Relaxed structures from a DFT study of these cases:
- a 2-atom W cluster on bare TiN(111), ending in Ti
- a single W adatom on bare TiN(111), ending in Ti
- a 3-atom W cluster on bare TiN(111), ending in Ti
- a 4-atom W cluster on bare TiN(111), ending in Ti
- a 5-atom W cluster on bare TiN(111), ending in Ti
- a 6-atom W cluster on bare TiN(111), ending in Ti

They can include metastable forms and reference structures, such as a clean host or a free molecule. Learned potentials proposed many of the starting structures, and made any amorphous part.

A slab (N36O12Ti48W6), relaxed in PBEsol with the first 48 atoms held:
102
Lattice="10.3475 0 0 -5.1737 8.9612 0 0 0 26.7" pbc="T T F"
O 1.725 0 2
O 6.898 0 2
O -0.862 1.494 2
O 4.311 1.494 2
O 1.725 2.987 2
O 6.898 2.987 2
O -0.862 4.481 2
O 4.311 4.481 2
O -3.449 5.974 2
O 1.725 5.974 2
O -0.862 7.468 2
O 4.311 7.468 2
Ti 3.449 0 2.95
Ti 8.623 0 2.95
Ti 0.862 1.494 2.95
Ti 6.036 1.494 2.95
Ti -1.725 2.987 2.95
Ti 3.449 2.987 2.95
Ti 0.862 4.481 2.95
Ti 6.036 4.481 2.95
Ti -1.725 5.974 2.95
Ti 3.449 5.974 2.95
Ti -4.312 7.468 2.95
Ti 0.862 7.468 2.95
N 0 0 4.17
N 5.174 0 4.17
N 2.587 1.494 4.17
N 7.761 1.494 4.17
N 0 2.987 4.17
N 5.174 2.987 4.17
N -2.587 4.481 4.17
N 2.587 4.481 4.17
N 0 5.974 4.17
N 5.174 5.974 4.17
N -2.587 7.468 4.17
N 2.587 7.468 4.17
Ti 1.725 0 5.389
Ti 6.898 0 5.389
Ti -0.862 1.494 5.389
Ti 4.311 1.494 5.389
Ti 1.725 2.987 5.389
Ti 6.898 2.987 5.389
Ti -0.862 4.481 5.389
Ti 4.311 4.481 5.389
Ti -3.449 5.974 5.389
Ti 1.725 5.974 5.389
Ti -0.862 7.468 5.389
Ti 4.311 7.468 5.389
N 3.457 0.01 6.596
N 0.857 1.502 6.598
N 6.039 1.501 6.613
N 3.455 3.009 6.615
N 8.622 2.973 6.614
N 0.868 4.476 6.621
N 6.041 4.483 6.609
N -1.707 5.963 6.606
N 3.441 5.98 6.623
N 0.864 7.456 6.619
N 6.034 7.468 6.596
N 3.426 8.952 6.614
Ti 10.327 0.011 7.807
Ti 2.586 1.529 7.786
Ti -0.007 2.981 7.846
Ti 5.193 3.008 7.843
Ti -2.571 4.463 7.831
Ti 5.164 5.981 7.817
Ti -2.558 7.472 7.77
Ti 0.015 8.956 7.819
Ti 7.745 1.486 7.859
Ti 2.587 4.501 7.87
Ti 0.017 5.955 7.869
Ti 2.561 7.456 7.872
N 1.703 0.003 8.966
N 4.312 1.508 8.995
N -3.429 5.96 8.986
N -0.844 7.474 9.033
N 4.305 7.481 9.043
N 9.457 1.486 9.059
N 1.748 2.996 9.056
N 6.911 2.987 9.082
N -0.85 4.459 9.078
N 4.301 4.487 9.081
N 1.718 5.973 9.148
N 1.711 8.954 9.104
Ti 3.417 0.009 10.1
Ti 0.887 1.462 10.123
Ti -4.279 7.458 10.113
Ti 8.67 0.003 10.175
Ti 5.967 1.478 10.17
Ti 3.445 2.915 10.243
Ti 8.613 3.001 10.172
Ti 0.877 4.448 10.187
Ti 6.052 4.519 10.182
Ti -1.767 5.978 10.151
Ti 3.538 5.986 10.199
Ti 0.805 7.515 10.216
W 4.436 0.585 12.296
W 2.249 1.548 12.346
W -2.899 5.134 12.287
W -4.746 8.705 12.32
W 5.319 6.141 12.417
W -2.532 7.653 12.42

A slab (N36O12Ti48W6), relaxed in PBEsol with the first 48 atoms held:
102
Lattice="10.3475 0 0 -5.1737 8.9612 0 0 0 26.7" pbc="T T F"
O 1.725 0 2
O 6.898 0 2
O -0.862 1.494 2
O 4.311 1.494 2
O 1.725 2.987 2
O 6.898 2.987 2
O -0.862 4.481 2
O 4.311 4.481 2
O -3.449 5.974 2
O 1.725 5.974 2
O -0.862 7.468 2
O 4.311 7.468 2
Ti 3.449 0 2.95
Ti 8.623 0 2.95
Ti 0.862 1.494 2.95
Ti 6.036 1.494 2.95
Ti -1.725 2.987 2.95
Ti 3.449 2.987 2.95
Ti 0.862 4.481 2.95
Ti 6.036 4.481 2.95
Ti -1.725 5.974 2.95
Ti 3.449 5.974 2.95
Ti -4.312 7.468 2.95
Ti 0.862 7.468 2.95
N 0 0 4.17
N 5.174 0 4.17
N 2.587 1.494 4.17
N 7.761 1.494 4.17
N 0 2.987 4.17
N 5.174 2.987 4.17
N -2.587 4.481 4.17
N 2.587 4.481 4.17
N 0 5.974 4.17
N 5.174 5.974 4.17
N -2.587 7.468 4.17
N 2.587 7.468 4.17
Ti 1.725 0 5.389
Ti 6.898 0 5.389
Ti -0.862 1.494 5.389
Ti 4.311 1.494 5.389
Ti 1.725 2.987 5.389
Ti 6.898 2.987 5.389
Ti -0.862 4.481 5.389
Ti 4.311 4.481 5.389
Ti -3.449 5.974 5.389
Ti 1.725 5.974 5.389
Ti -0.862 7.468 5.389
Ti 4.311 7.468 5.389
N 3.451 0.015 6.614
N 8.624 0.005 6.606
N 0.869 1.512 6.616
N 6.042 1.479 6.619
N 3.455 2.982 6.608
N 8.625 2.977 6.614
N 0.856 4.485 6.614
N 6.043 4.467 6.601
N -1.735 5.973 6.613
N 3.446 5.973 6.601
N -4.309 7.479 6.6
N 0.854 7.462 6.613
Ti 0.005 0.034 7.828
Ti 5.188 2.959 7.843
Ti 2.582 4.481 7.812
Ti 7.769 4.457 7.836
Ti -0.038 5.969 7.843
Ti 5.177 5.965 7.783
Ti -2.571 7.491 7.824
Ti 2.591 7.467 7.808
Ti 2.596 1.512 7.861
Ti 7.768 1.483 7.856
Ti -0.002 3.009 7.857
Ti -0.012 8.95 7.853
N 4.301 4.481 8.981
N -3.437 5.971 8.976
N 1.758 5.973 9.026
N 4.309 7.463 8.995
N 1.726 8.956 9.04
N 1.737 0.034 9.051
N -0.863 1.499 9.08
N 4.314 1.483 9.098
N 1.726 2.999 9.067
N 6.914 2.957 9.081
N -0.889 4.478 9.106
N -0.888 7.474 9.097
Ti 0.918 4.508 10.137
Ti 6.002 4.502 10.112
Ti -4.312 7.472 10.075
Ti 0.92 7.457 10.122
Ti 0.837 1.48 10.175
Ti 6.018 1.49 10.192
Ti 8.618 2.975 10.172
Ti 3.471 3.061 10.186
Ti -1.784 5.978 10.157
Ti 3.465 8.868 10.205
Ti -1.743 8.954 10.187
Ti 3.522 5.967 10.29
W 4.704 4.056 12.266
W 6.2 6.061 12.344
W 2.316 7.528 12.312
W 4.99 8.349 12.293
W 2.409 4.947 12.359
W 4.049 6.514 13.632

A slab (N36O12Ti48W6), relaxed in PBEsol with the first 48 atoms held:
102
Lattice="10.3475 0 0 -5.1737 8.9612 0 0 0 26.7" pbc="T T F"
O 1.725 0 2
O 6.898 0 2
O -0.862 1.494 2
O 4.311 1.494 2
O 1.725 2.987 2
O 6.898 2.987 2
O -0.862 4.481 2
O 4.311 4.481 2
O -3.449 5.974 2
O 1.725 5.974 2
O -0.862 7.468 2
O 4.311 7.468 2
Ti 3.449 0 2.95
Ti 8.623 0 2.95
Ti 0.862 1.494 2.95
Ti 6.036 1.494 2.95
Ti -1.725 2.987 2.95
Ti 3.449 2.987 2.95
Ti 0.862 4.481 2.95
Ti 6.036 4.481 2.95
Ti -1.725 5.974 2.95
Ti 3.449 5.974 2.95
Ti -4.312 7.468 2.95
Ti 0.862 7.468 2.95
N 0 0 4.17
N 5.174 0 4.17
N 2.587 1.494 4.17
N 7.761 1.494 4.17
N 0 2.987 4.17
N 5.174 2.987 4.17
N -2.587 4.481 4.17
N 2.587 4.481 4.17
N 0 5.974 4.17
N 5.174 5.974 4.17
N -2.587 7.468 4.17
N 2.587 7.468 4.17
Ti 1.725 0 5.389
Ti 6.898 0 5.389
Ti -0.862 1.494 5.389
Ti 4.311 1.494 5.389
Ti 1.725 2.987 5.389
Ti 6.898 2.987 5.389
Ti -0.862 4.481 5.389
Ti 4.311 4.481 5.389
Ti -3.449 5.974 5.389
Ti 1.725 5.974 5.389
Ti -0.862 7.468 5.389
Ti 4.311 7.468 5.389
N 3.438 0.002 6.613
N 0.85 1.496 6.616
N 6.033 1.493 6.6
N -1.72 3 6.606
N 3.442 2.979 6.609
N 0.863 4.484 6.612
N 6.045 4.484 6.61
N -1.722 5.986 6.62
N 3.457 5.958 6.611
N 0.859 7.462 6.603
N 6.036 7.459 6.615
N 3.451 8.954 6.601
Ti 5.163 0.006 7.81
Ti 2.554 1.49 7.847
Ti 7.759 1.51 7.799
Ti -0.001 3.008 7.845
Ti 5.172 2.985 7.808
Ti 0.002 5.972 7.845
Ti 2.596 7.433 7.82
Ti -5.162 8.944 7.827
Ti -2.561 4.502 7.856
Ti 2.589 4.461 7.854
Ti 5.182 5.96 7.855
Ti -2.6 7.479 7.857
N 6.893 0 8.977
N -0.864 1.507 8.992
N 4.34 1.49 9.024
N 6.888 2.978 8.99
N 4.326 7.435 9.049
N -0.872 7.479 9.031
N 1.702 2.991 9.096
N -0.854 4.5 9.102
N 4.309 4.475 9.067
N -3.439 5.993 9.095
N 1.732 5.952 9.064
N -3.468 8.957 9.109
Ti 3.501 2.956 10.115
Ti 6.043 4.425 10.132
Ti 0.865 7.524 10.13
Ti 3.427 8.952 10.07
Ti 3.509 0.015 10.177
Ti 0.812 1.499 10.153
Ti 8.567 2.959 10.18
Ti 0.857 4.489 10.168
Ti -1.735 5.998 10.197
Ti 3.422 6.002 10.178
Ti 6.01 7.479 10.188
Ti 6.092 1.475 10.305
W 8.84 1.378 12.284
W 4.726 2.107 12.35
W 6.931 3.415 12.331
W 2.311 8.187 12.334
W -0.124 8.591 12.284
W 6.808 1.406 13.654

A slab (N36O12Ti48W6), relaxed in r2SCAN+rVV10 with the first 48 atoms held:
102
Lattice="10.3475 0 0 -5.1737 8.9612 0 0 0 26.7" pbc="T T F"
O 1.725 0 2
O 6.898 0 2
O -0.862 1.494 2
O 4.311 1.494 2
O 1.725 2.987 2
O 6.898 2.987 2
O -0.862 4.481 2
O 4.311 4.481 2
O -3.449 5.974 2
O 1.725 5.974 2
O -0.862 7.468 2
O 4.311 7.468 2
Ti 3.449 0 2.95
Ti 8.623 0 2.95
Ti 0.862 1.494 2.95
Ti 6.036 1.494 2.95
Ti -1.725 2.987 2.95
Ti 3.449 2.987 2.95
Ti 0.862 4.481 2.95
Ti 6.036 4.481 2.95
Ti -1.725 5.974 2.95
Ti 3.449 5.974 2.95
Ti -4.312 7.468 2.95
Ti 0.862 7.468 2.95
N 0 0 4.17
N 5.174 0 4.17
N 2.587 1.494 4.17
N 7.761 1.494 4.17
N 0 2.987 4.17
N 5.174 2.987 4.17
N -2.587 4.481 4.17
N 2.587 4.481 4.17
N 0 5.974 4.17
N 5.174 5.974 4.17
N -2.587 7.468 4.17
N 2.587 7.468 4.17
Ti 1.725 0 5.389
Ti 6.898 0 5.389
Ti -0.862 1.494 5.389
Ti 4.311 1.494 5.389
Ti 1.725 2.987 5.389
Ti 6.898 2.987 5.389
Ti -0.862 4.481 5.389
Ti 4.311 4.481 5.389
Ti -3.449 5.974 5.389
Ti 1.725 5.974 5.389
Ti -0.862 7.468 5.389
Ti 4.311 7.468 5.389
N 3.456 0.01 6.609
N 0.859 1.502 6.612
N 6.038 1.502 6.626
N 3.455 3.009 6.626
N 8.621 2.975 6.625
N 0.868 4.477 6.634
N 6.041 4.483 6.622
N -1.709 5.966 6.62
N 3.443 5.979 6.636
N -4.311 7.469 6.61
N 0.864 7.457 6.632
N 3.429 8.953 6.628
Ti 10.329 0.009 7.831
Ti 2.587 1.529 7.81
Ti 5.166 5.984 7.841
Ti -2.556 7.473 7.796
Ti 0.015 8.956 7.843
Ti 7.746 1.486 7.88
Ti -0.007 2.981 7.869
Ti 5.193 3.009 7.868
Ti -2.57 4.466 7.855
Ti 2.586 4.5 7.893
Ti 0.016 5.956 7.894
Ti 2.563 7.455 7.895
N 1.703 0.003 8.998
N 4.312 1.508 9.021
N -3.427 5.96 9.016
N 9.458 1.484 9.077
N 1.748 2.997 9.078
N 6.915 2.988 9.097
N -0.85 4.458 9.098
N 4.302 4.493 9.099
N -0.845 7.476 9.062
N 4.306 7.481 9.07
N 1.709 8.954 9.12
N 1.717 5.971 9.162
Ti 3.42 0.013 10.161
Ti 8.659 0.005 10.224
Ti 0.883 1.47 10.177
Ti 5.971 1.483 10.22
Ti 8.617 2.994 10.224
Ti 0.877 4.451 10.241
Ti 6.05 4.511 10.237
Ti -1.762 5.974 10.212
Ti -4.279 7.456 10.173
Ti 3.45 2.924 10.303
Ti 3.533 5.987 10.251
Ti 0.81 7.511 10.271
W -2.903 5.123 12.342
W 4.433 0.598 12.356
W 2.239 1.568 12.404
W -4.756 8.707 12.372
W 5.312 6.124 12.475
W -2.538 7.655 12.481

A slab (N36O12Ti48W6), relaxed in RPBE with the first 48 atoms held:
102
Lattice="10.3475 0 0 -5.1737 8.9612 0 0 0 26.7" pbc="T T F"
O 1.725 0 2
O 6.898 0 2
O -0.862 1.494 2
O 4.311 1.494 2
O 1.725 2.987 2
O 6.898 2.987 2
O -0.862 4.481 2
O 4.311 4.481 2
O -3.449 5.974 2
O 1.725 5.974 2
O -0.862 7.468 2
O 4.311 7.468 2
Ti 3.449 0 2.95
Ti 8.623 0 2.95
Ti 0.862 1.494 2.95
Ti 6.036 1.494 2.95
Ti -1.725 2.987 2.95
Ti 3.449 2.987 2.95
Ti 0.862 4.481 2.95
Ti 6.036 4.481 2.95
Ti -1.725 5.974 2.95
Ti 3.449 5.974 2.95
Ti -4.312 7.468 2.95
Ti 0.862 7.468 2.95
N 0 0 4.17
N 5.174 0 4.17
N 2.587 1.494 4.17
N 7.761 1.494 4.17
N 0 2.987 4.17
N 5.174 2.987 4.17
N -2.587 4.481 4.17
N 2.587 4.481 4.17
N 0 5.974 4.17
N 5.174 5.974 4.17
N -2.587 7.468 4.17
N 2.587 7.468 4.17
Ti 1.725 0 5.389
Ti 6.898 0 5.389
Ti -0.862 1.494 5.389
Ti 4.311 1.494 5.389
Ti 1.725 2.987 5.389
Ti 6.898 2.987 5.389
Ti -0.862 4.481 5.389
Ti 4.311 4.481 5.389
Ti -3.449 5.974 5.389
Ti 1.725 5.974 5.389
Ti -0.862 7.468 5.389
Ti 4.311 7.468 5.389
N 3.455 0.009 6.645
N 0.86 1.501 6.646
N -4.311 7.468 6.646
N 6.037 1.5 6.66
N 3.454 3.007 6.662
N 8.621 2.977 6.659
N 0.867 4.478 6.668
N 6.041 4.483 6.657
N -1.71 5.967 6.655
N 3.444 5.979 6.669
N 0.863 7.458 6.666
N 3.431 8.954 6.661
Ti 10.33 0.008 7.889
Ti 2.587 1.527 7.87
Ti 7.748 1.488 7.93
Ti -0.007 2.982 7.92
Ti 5.192 3.008 7.921
Ti -2.572 4.466 7.913
Ti 2.584 4.498 7.947
Ti 0.016 5.957 7.948
Ti 5.165 5.984 7.899
Ti -2.558 7.474 7.856
Ti 2.564 7.456 7.945
Ti 0.015 8.954 7.903
N 1.706 0.003 9.082
N 4.313 1.508 9.106
N -3.429 5.96 9.103
N -0.845 7.476 9.143
N 4.304 7.48 9.149
N 9.459 1.486 9.156
N 1.746 2.997 9.158
N 6.913 2.988 9.176
N -0.849 4.459 9.179
N 4.302 4.49 9.181
N 1.717 5.971 9.241
N 1.711 8.954 9.198
Ti 3.423 0.013 10.264
Ti 8.657 0.006 10.313
Ti 0.882 1.468 10.27
Ti 5.978 1.485 10.31
Ti 8.619 2.992 10.314
Ti 0.877 4.451 10.335
Ti 6.05 4.509 10.332
Ti -1.76 5.975 10.306
Ti 3.526 5.985 10.341
Ti -4.285 7.458 10.271
Ti 3.45 2.928 10.399
Ti 0.815 7.508 10.362
W 4.451 0.602 12.509
W -2.882 5.089 12.496
W -4.776 8.709 12.52
W 2.238 1.586 12.552
W 5.309 6.098 12.62
W -2.535 7.649 12.622

A slab (N36O12Ti48W6, net moment 1.2 μB), relaxed in r2SCAN+rVV10 with the first 48 atoms held:
102
Lattice="10.3475 0 0 -5.1737 8.9612 0 0 0 26.7" pbc="T T F"
O 1.725 0 2
O 6.898 0 2
O -0.862 1.494 2
O 4.311 1.494 2
O 1.725 2.987 2
O 6.898 2.987 2
O -0.862 4.481 2
O 4.311 4.481 2
O -3.449 5.974 2
O 1.725 5.974 2
O -0.862 7.468 2
O 4.311 7.468 2
Ti 3.449 0 2.95
Ti 8.623 0 2.95
Ti 0.862 1.494 2.95
Ti 6.036 1.494 2.95
Ti -1.725 2.987 2.95
Ti 3.449 2.987 2.95
Ti 0.862 4.481 2.95
Ti 6.036 4.481 2.95
Ti -1.725 5.974 2.95
Ti 3.449 5.974 2.95
Ti -4.312 7.468 2.95
Ti 0.862 7.468 2.95
N 0 0 4.17
N 5.174 0 4.17
N 2.587 1.494 4.17
N 7.761 1.494 4.17
N 0 2.987 4.17
N 5.174 2.987 4.17
N -2.587 4.481 4.17
N 2.587 4.481 4.17
N 0 5.974 4.17
N 5.174 5.974 4.17
N -2.587 7.468 4.17
N 2.587 7.468 4.17
Ti 1.725 0 5.389
Ti 6.898 0 5.389
Ti -0.862 1.494 5.389
Ti 4.311 1.494 5.389
Ti 1.725 2.987 5.389
Ti 6.898 2.987 5.389
Ti -0.862 4.481 5.389
Ti 4.311 4.481 5.389
Ti -3.449 5.974 5.389
Ti 1.725 5.974 5.389
Ti -0.862 7.468 5.389
Ti 4.311 7.468 5.389
N 3.451 0.014 6.628
N 8.623 0.004 6.618
N 0.869 1.512 6.628
N 6.041 1.481 6.632
N 3.455 2.984 6.622
N 8.623 2.978 6.628
N 0.856 4.486 6.628
N 6.042 4.468 6.615
N -1.734 5.974 6.626
N 3.447 5.973 6.613
N -4.31 7.478 6.613
N 0.855 7.463 6.627
Ti 0.006 0.035 7.848
Ti 2.582 4.484 7.837
Ti 5.175 5.965 7.806
Ti -2.57 7.49 7.849
Ti 2.591 7.464 7.833
Ti 2.594 1.513 7.886
Ti 7.766 1.482 7.883
Ti -0.003 3.01 7.882
Ti 5.186 2.959 7.867
Ti 7.77 4.461 7.861
Ti -0.039 5.972 7.868
Ti -0.013 8.952 7.879
N 4.303 4.481 9.008
N -3.438 5.971 9.001
N 4.311 7.466 9.022
N 1.736 0.033 9.073
N -0.862 1.499 9.099
N 4.313 1.484 9.119
N 1.727 3.003 9.09
N 6.911 2.959 9.1
N -0.89 4.481 9.119
N 1.751 5.972 9.052
N -0.887 7.476 9.119
N 1.724 8.954 9.065
Ti -4.309 7.473 10.126
Ti 0.839 1.483 10.226
Ti 8.617 2.972 10.235
Ti 3.472 3.055 10.242
Ti 0.908 4.502 10.186
Ti 6.003 4.502 10.169
Ti -1.782 5.976 10.213
Ti 0.916 7.456 10.178
Ti -1.741 8.957 10.245
Ti 6.021 1.489 10.255
Ti 3.467 8.875 10.254
Ti 3.519 5.965 10.354
W 4.717 4.056 12.322
W 5.004 8.382 12.348
W 2.416 4.974 12.417
W 6.211 6.082 12.412
W 2.324 7.566 12.381
W 4.059 6.54 13.686

A slab (N36O12Ti48W6), relaxed in RPBE with the first 48 atoms held:
102
Lattice="10.3475 0 0 -5.1737 8.9612 0 0 0 26.7" pbc="T T F"
O 1.725 0 2
O 6.898 0 2
O -0.862 1.494 2
O 4.311 1.494 2
O 1.725 2.987 2
O 6.898 2.987 2
O -0.862 4.481 2
O 4.311 4.481 2
O -3.449 5.974 2
O 1.725 5.974 2
O -0.862 7.468 2
O 4.311 7.468 2
Ti 3.449 0 2.95
Ti 8.623 0 2.95
Ti 0.862 1.494 2.95
Ti 6.036 1.494 2.95
Ti -1.725 2.987 2.95
Ti 3.449 2.987 2.95
Ti 0.862 4.481 2.95
Ti 6.036 4.481 2.95
Ti -1.725 5.974 2.95
Ti 3.449 5.974 2.95
Ti -4.312 7.468 2.95
Ti 0.862 7.468 2.95
N 0 0 4.17
N 5.174 0 4.17
N 2.587 1.494 4.17
N 7.761 1.494 4.17
N 0 2.987 4.17
N 5.174 2.987 4.17
N -2.587 4.481 4.17
N 2.587 4.481 4.17
N 0 5.974 4.17
N 5.174 5.974 4.17
N -2.587 7.468 4.17
N 2.587 7.468 4.17
Ti 1.725 0 5.389
Ti 6.898 0 5.389
Ti -0.862 1.494 5.389
Ti 4.311 1.494 5.389
Ti 1.725 2.987 5.389
Ti 6.898 2.987 5.389
Ti -0.862 4.481 5.389
Ti 4.311 4.481 5.389
Ti -3.449 5.974 5.389
Ti 1.725 5.974 5.389
Ti -0.862 7.468 5.389
Ti 4.311 7.468 5.389
N 6.041 4.469 6.65
N 3.447 5.974 6.649
N -4.31 7.477 6.648
N 3.451 0.012 6.661
N 8.623 0.003 6.654
N 0.868 1.509 6.662
N 6.04 1.482 6.667
N 3.455 2.985 6.656
N 8.624 2.978 6.661
N 0.858 4.485 6.661
N -1.733 5.973 6.66
N 0.856 7.464 6.661
Ti 0.005 0.032 7.909
Ti 2.595 1.511 7.935
Ti 7.766 1.483 7.933
Ti -0.002 3.008 7.932
Ti 5.188 2.961 7.926
Ti 2.581 4.481 7.895
Ti 7.769 4.46 7.915
Ti -0.036 5.97 7.919
Ti 5.176 5.965 7.863
Ti -2.57 7.489 7.903
Ti 2.588 7.466 7.894
Ti -0.013 8.951 7.933
N 4.304 4.48 9.095
N -3.438 5.973 9.081
N 1.752 5.973 9.134
N 4.312 7.466 9.107
N 1.723 8.954 9.148
N 1.737 0.031 9.152
N -0.862 1.499 9.178
N 4.314 1.484 9.201
N 1.726 3 9.169
N 6.912 2.961 9.183
N -0.888 4.476 9.198
N -0.886 7.475 9.197
Ti -4.306 7.472 10.229
Ti 0.841 1.484 10.32
Ti 6.021 1.489 10.345
Ti 8.618 2.971 10.318
Ti 3.467 3.053 10.335
Ti 0.907 4.504 10.28
Ti 6.007 4.504 10.268
Ti -1.775 5.977 10.304
Ti 0.909 7.455 10.274
Ti -1.743 8.955 10.341
Ti 3.514 5.964 10.446
Ti 3.464 8.879 10.353
W 4.722 4.043 12.476
W 2.328 7.554 12.535
W 5.013 8.392 12.494
W 2.404 4.955 12.563
W 6.254 6.074 12.553
W 4.095 6.53 13.867
